Relaxed point defects in DyTaO4 (C2/c)

Each is one defect in a periodic cell, named by the atoms that it adds and removes. Nearby atoms may have rearranged, and its site needn't be the most stable one. Unless it was free, the lattice is the bulk crystal's, which may come from another functional.

Ta in place of one O atom (Dy10O39Ta11, charge -2, atomic moments summing to 0.8 μB), loosely relaxed in r2SCAN:
60
Lattice="7.1812 5.4729 3.8276 7.1812 -5.4729 3.8276 3.1009 5.4729 -7.6693" pbc="T T T"
O 3.997 5.113 -6.601
O 5.541 3.106 -5.103
Dy 7.616 3.917 -4.98
O 5.905 5.761 -4.961
Ta 4.124 4.305 -4.841
O 2.692 3.1 -4.656
O 7.411 2.319 -3.196
O 11.101 7.811 -3.222
Ta 5.996 1.154 -2.886
Dy 9.47 1.318 -2.929
O 11.386 5.03 -2.935
Ta 9.433 7.004 -2.936
Ta 9.387 4.396 -2.768
O 7.475 5.183 -2.781
O 4.583 2.341 -2.58
O 11.522 2.281 -2.518
O 7.829 7.889 -2.512
O 9.548 5.95 -1.22
O 6.122 0.406 -1.1
Dy 7.749 -1.417 -0.974
Dy 4.275 3.986 -0.955
O 9.504 0.278 -0.905
Ta 14.837 4.297 -0.925
O 2.568 0.353 -0.779
Dy 11.378 4.039 -0.801
Ta 7.487 4.615 -0.827
O 13.029 5.794 -0.8
O 13.405 3.113 -0.674
O 6.351 3.175 -0.446
O 10.983 2.282 0.514
O 4.09 2.287 0.676
O 11.383 -0.415 0.751
O 4.562 -0.331 0.828
O 14.906 5.144 0.835
Ta 9.593 1.042 0.924
Dy 13.047 1.41 0.938
Dy 9.661 6.916 0.909
O 7.775 -0.296 1.015
Ta 2.657 1.143 0.99
Dy 6.197 1.428 1.005
O 8.176 5.175 0.992
O 11.322 5.21 1.098
O 8.257 2.29 1.407
O 9.414 -2.393 2.468
O 12.85 3.241 2.452
O 9.837 0.258 2.749
Ta 8.12 -1.046 2.821
O 5.955 3.002 2.811
O 12.836 0.378 2.914
Dy 8.093 4.01 2.89
Ta 11.499 4.427 2.877
O 6.251 0.306 3.09
O 6.615 -2.38 3.233
O 10.173 3.178 3.217
O 14.757 2.323 4.354
Ta 13.539 0.963 4.741
Dy 9.985 1.362 4.774
O 11.532 -0.499 4.975
O 11.992 2.188 5.117
O 13.464 0.183 6.6

Ta in place of one Dy atom (Dy9O40Ta11, charge +1, atomic moments summing to 0.8 μB), loosely relaxed in r2SCAN:
60
Lattice="7.1812 5.4729 3.8276 7.1812 -5.4729 3.8276 3.1009 5.4729 -7.6693" pbc="T T T"
O 3.789 5.163 -6.583
O 5.522 3.172 -5.149
O 5.902 5.795 -4.978
Dy 7.632 4.007 -4.818
Ta 4.116 4.361 -4.822
O 2.721 3.185 -4.435
O 7.506 2.208 -3.299
O 10.852 7.743 -3.21
O 11.305 5.094 -3.007
Ta 6.003 1.132 -2.861
Ta 9.458 1.423 -2.882
Ta 9.458 6.552 -2.882
O 7.611 5.093 -2.759
O 4.6 2.311 -2.559
O 8.063 7.743 -2.554
O 11.41 2.207 -2.465
O 9.173 3.089 -1.466
O 6.168 0.313 -1.122
O 9.608 5.757 -1.103
Dy 7.816 -1.452 -0.971
Dy 4.317 4.035 -0.962
Ta 7.802 4.323 -0.987
O 9.466 0.441 -0.908
Dy 11.284 4.007 -0.947
Ta 14.801 4.361 -0.943
O 2.466 0.313 -0.801
O 6.016 5.778 -0.822
O 13.015 5.795 -0.787
O 6.409 3.116 -0.678
O 13.395 3.172 -0.617
O 4.033 2.311 0.637
O 11.028 2.307 0.622
O 4.491 -0.335 0.795
O 11.431 -0.341 0.785
O 7.95 5.093 0.813
O 15.128 5.164 0.818
Ta 2.63 1.132 0.937
Ta 9.637 1.101 0.936
Dy 6.156 1.421 0.949
Dy 13.137 1.422 0.944
Dy 9.659 6.894 0.955
O 7.865 -0.38 1.09
O 11.324 5.138 1.109
O 8.246 2.294 1.274
O 12.907 3.15 2.513
O 5.914 3.185 2.51
O 9.407 -2.356 2.581
O 9.799 0.305 2.727
Ta 8.015 -1.149 2.89
Dy 8 4.021 2.875
Ta 11.499 4.323 2.866
O 6.207 0.284 3.008
O 10.09 3.149 3.217
O 6.644 -2.384 3.37
O 14.75 2.294 4.459
Ta 13.359 1.101 4.796
Dy 9.859 1.423 4.789
O 11.565 -0.341 4.946
O 11.967 2.307 5.11
O 13.53 0.44 6.64

Ta in place of one Dy atom (Dy23O96Ta25, charge +2), relaxed in r2SCAN:
144
Lattice="0.5876 -5.4729 11.4998 -6.9853 10.9459 0.0057 -6.9853 -10.9459 0.0057" pbc="T T T"
O -6.41 -3.183 0.629
O -2.706 2.155 0.641
O -9.928 2.335 0.639
O -6.41 7.788 0.638
O -5.968 -5.841 0.834
O -9.515 -0.306 0.823
O -2.293 -0.306 0.833
O -5.993 5.138 0.818
Ta -11.299 1.14 0.938
Ta -7.809 -9.508 0.965
Ta -7.809 -4.366 0.968
Dy -11.306 -4.047 0.958
Dy -4.314 -4.047 0.973
Ta -4.32 1.138 0.992
Dy -7.81 1.449 0.967
Ta -7.81 6.596 0.963
O -9.653 -5.841 1.102
O -13.327 -0.306 1.096
O -6.106 -0.306 1.11
O -9.625 5.138 1.109
O -5.928 -8.791 1.287
O -9.21 -3.183 1.305
O -2.224 -3.157 1.284
O -5.692 2.334 1.29
O -8.07 -7.831 2.36
O -11.564 -2.291 2.512
O -4.571 -2.303 2.533
O -8.061 3.178 2.533
O -7.651 -5.171 2.737
O -11.192 0.341 2.698
O -4.117 0.328 2.714
O -7.639 5.831 2.744
Ta -12.958 -1.114 2.837
O -7.879 -10.388 2.861
Dy -5.982 -6.902 2.894
Ta -9.457 -6.605 2.871
Dy -9.462 -1.44 2.88
Dy -2.492 -1.441 2.868
Ta -5.979 -1.126 2.882
Dy -5.975 4.056 2.892
Ta -9.472 4.355 2.883
O -11.257 -5.153 3.031
O -4.297 -5.136 3.027
O -7.793 0.338 3.016
O -3.905 -7.796 3.147
O -7.376 -2.313 3.213
O -0.411 -2.24 3.228
O -3.862 3.134 3.151
O -6.243 -8.616 4.431
O -6.216 2.306 4.44
O -9.713 -3.172 4.454
O -2.729 -3.161 4.459
O -5.873 -11.255 4.595
O -5.78 -0.339 4.639
O -9.286 -5.834 4.653
O -2.311 -5.822 4.653
Ta -7.646 -9.799 4.769
Ta -11.11 -4.358 4.807
Ta -4.122 -4.354 4.805
Dy -7.616 -4.036 4.806
Ta -7.627 1.131 4.788
Dy -11.124 1.458 4.788
Dy -4.129 1.452 4.795
Dy -7.623 6.927 4.805
O -5.946 -5.812 4.946
O -9.461 -0.333 4.927
O -2.398 -0.311 4.892
O -5.948 5.139 4.948
O -9.019 -8.592 5.108
O -12.503 -3.155 5.122
O -5.524 -3.167 5.141
O -9.028 2.317 5.124
O -4.374 -7.768 6.363
O -7.865 -2.297 6.374
O -0.872 -2.278 6.366
O -4.381 3.187 6.371
O -7.449 -10.56 6.551
O -10.943 -5.118 6.594
O -3.937 -5.119 6.589
O -7.444 0.355 6.559
Dy -5.772 -12.361 6.692
Dy -9.263 -6.898 6.729
Dy -2.28 -6.899 6.724
Ta -5.767 -6.579 6.729
Dy -5.765 -1.437 6.71
Ta -9.266 -1.11 6.703
Ta -2.27 -1.092 6.696
Ta -5.776 4.377 6.729
O -11.108 0.357 6.844
O -4.076 0.351 6.835
O -7.587 -5.116 6.877
O -7.583 5.857 6.874
O -7.167 -7.762 7.065
O -10.666 -2.293 7.062
O -3.659 -2.289 7.061
O -7.175 3.188 7.05
O -9.506 -8.637 8.293
O -5.999 -3.157 8.314
O -13.002 -3.119 8.32
O -9.516 2.315 8.311
O -5.573 -5.806 8.509
O -9.1 -0.332 8.481
O -2.085 -0.342 8.481
O -5.646 5.161 8.528
Ta -3.926 -9.834 8.621
Dy -7.412 -9.505 8.627
Ta -7.404 -4.34 8.646
Dy -10.906 -4.018 8.637
Dy -3.904 -4.019 8.641
Ta -3.92 1.121 8.624
Dy -7.413 1.449 8.623
Ta -0.401 -4.328 8.653
O -5.756 -11.31 8.78
O -9.253 -5.809 8.796
O -2.173 -5.786 8.827
O -5.727 -0.347 8.771
O -5.319 -8.644 8.981
O -8.817 -3.164 8.989
O -1.803 -3.146 8.995
O -5.318 2.31 8.962
O -7.657 -7.785 10.222
O -7.635 3.232 10.193
O -11.173 -2.34 10.28
O -4.139 -2.323 10.279
O -3.784 -10.627 10.401
O -7.241 -5.133 10.418
O -3.74 0.337 10.396
Dy -9.059 -1.415 10.536
Dy -2.061 -1.432 10.534
Ta -5.559 -1.121 10.547
Ta -5.575 -12.076 10.562
Dy -5.57 -6.913 10.552
Ta -9.054 -6.599 10.552
Ta -2.073 -6.587 10.591
O -0.166 -4.916 10.56
Dy -5.555 4.03 10.556
O -7.38 -10.643 10.7
O -10.916 -5.146 10.717
O -3.839 -5.133 10.732
O -7.393 0.358 10.681
O -10.461 -7.777 10.898
O -3.467 -7.764 10.918
O -6.971 -2.295 10.896
O -6.961 -13.305 11.073

Dy in place of one Ta atom (Dy25O96Ta23, charge -2), relaxed in r2SCAN:
144
Lattice="0.5876 -5.4729 11.4998 -6.9853 10.9459 0.0057 -6.9853 -10.9459 0.0057" pbc="T T T"
O -6.165 -2.967 0.633
O -9.911 2.337 0.632
O -2.91 2.296 0.592
O -6.429 7.785 0.619
O -5.894 -5.834 0.816
O -2.478 -0.352 0.827
O -9.512 -0.273 0.812
O -6.031 5.123 0.818
Dy -4.303 -3.999 0.937
Dy -7.812 -9.512 0.97
Dy -7.81 -4.227 0.968
Dy -11.316 -4.001 0.989
Ta -11.305 1.137 0.959
Ta -4.314 1.128 0.968
Dy -7.807 1.454 0.957
Ta -7.809 6.575 0.961
O -9.728 -5.837 1.116
O -13.15 -0.346 1.108
O -6.099 -0.279 1.108
O -9.586 5.126 1.104
O -5.727 -8.647 1.333
O -2.203 -3.161 1.306
O -9.455 -2.964 1.284
O -5.705 2.333 1.292
O -8.086 -7.828 2.535
O -8.047 3.169 2.544
O -11.63 -2.308 2.623
O -4.51 -2.299 2.619
O -11.156 0.344 2.737
O -4.111 0.36 2.732
Dy -9.509 -1.46 2.846
Ta -5.985 -1.189 2.822
O -7.63 5.826 2.752
Dy -6.001 -6.892 2.872
Ta -9.413 -6.55 2.874
O -7.708 -5.279 2.907
Dy -2.464 -1.429 2.886
Ta -12.983 -1.086 2.9
Dy -5.931 4.037 2.878
Ta -9.453 4.354 2.88
O -7.783 -10.591 3.041
O -11.319 -5.105 3.042
O -4.278 -5.122 3.022
O -7.811 0.317 2.986
O -7.391 -2.382 3.147
O -3.873 -7.767 3.22
O -3.855 3.191 3.246
O -0.398 -2.286 3.255
O -6.209 2.272 4.431
O -6.213 -8.631 4.466
O -9.717 -3.171 4.485
O -2.711 -3.168 4.486
O -5.828 -0.396 4.592
O -5.799 -11.269 4.674
O -9.405 -5.82 4.726
O -2.29 -5.821 4.651
Ta -7.61 -9.815 4.816
Ta -11.099 -4.379 4.823
Ta -4.119 -4.355 4.797
Dy -7.637 -4.08 4.805
Ta -7.617 1.086 4.759
Dy -11.095 1.441 4.787
Dy -4.115 1.449 4.769
Dy -7.603 6.909 4.799
O -9.418 -0.343 4.927
O -2.449 -0.337 4.935
O -5.917 -5.824 4.96
O -5.943 5.105 4.95
O -5.541 -3.191 5.136
O -8.999 2.295 5.117
O -9.014 -8.64 5.166
O -12.512 -3.196 5.19
O -4.355 -7.785 6.363
O -7.862 -2.307 6.373
O -0.876 -2.304 6.38
O -4.372 3.158 6.384
O -7.424 0.338 6.546
O -7.446 -10.61 6.582
O -10.971 -5.134 6.634
O -3.927 -5.132 6.57
Dy -5.753 -12.388 6.711
Dy -9.273 -6.918 6.747
Dy -2.267 -6.918 6.7
Ta -5.761 -6.61 6.72
Dy -5.783 -1.448 6.69
Ta -9.265 -1.12 6.7
Ta -2.291 -1.132 6.7
Ta -5.76 4.357 6.728
O -11.043 0.342 6.818
O -4.119 0.337 6.83
O -7.61 -5.148 6.873
O -7.583 5.822 6.853
O -7.171 -7.784 7.049
O -3.694 -2.317 7.038
O -7.168 3.172 7.046
O -10.654 -2.311 7.063
O -9.497 2.282 8.238
O -9.497 -8.67 8.294
O -13.006 -3.161 8.291
O -6.029 -3.182 8.285
O -5.586 -5.812 8.476
O -9.07 -0.359 8.473
O -2.148 -0.361 8.466
O -5.624 5.133 8.51
Ta -3.925 -9.842 8.613
Dy -7.399 -9.55 8.639
Ta -0.436 -4.344 8.619
Dy -3.929 -4.033 8.627
Ta -3.933 1.108 8.615
Dy -7.422 1.433 8.612
O -5.628 -11.284 8.718
O -2.241 -5.801 8.745
Ta -7.414 -4.384 8.655
Dy -10.923 -4.023 8.669
O -9.209 -5.864 8.839
O -5.752 -0.354 8.754
O -5.315 -8.636 8.936
O -5.333 2.298 8.937
O -8.819 -3.201 8.991
O -1.836 -3.159 8.959
O -11.175 -2.278 10.192
O -4.176 -2.298 10.192
O -7.649 3.182 10.168
O -7.64 -7.85 10.275
O -3.703 -10.575 10.388
O -7.205 -5.155 10.423
O -0.276 -5.119 10.398
O -3.775 0.35 10.396
O -7.332 -10.753 10.527
Ta -2.046 -6.56 10.528
Dy -9.095 -1.431 10.543
Ta -5.576 -1.117 10.537
Dy -5.587 4.042 10.542
Ta -5.622 -12.025 10.562
Dy -5.517 -6.933 10.575
Ta -9.05 -6.663 10.605
Dy -2.05 -1.423 10.556
O -10.925 -5.112 10.701
O -3.87 -5.129 10.684
O -7.394 0.354 10.668
O -10.525 -7.769 10.811
O -3.4 -7.785 10.8
O -6.949 -13.301 10.904
O -6.982 -2.303 10.872
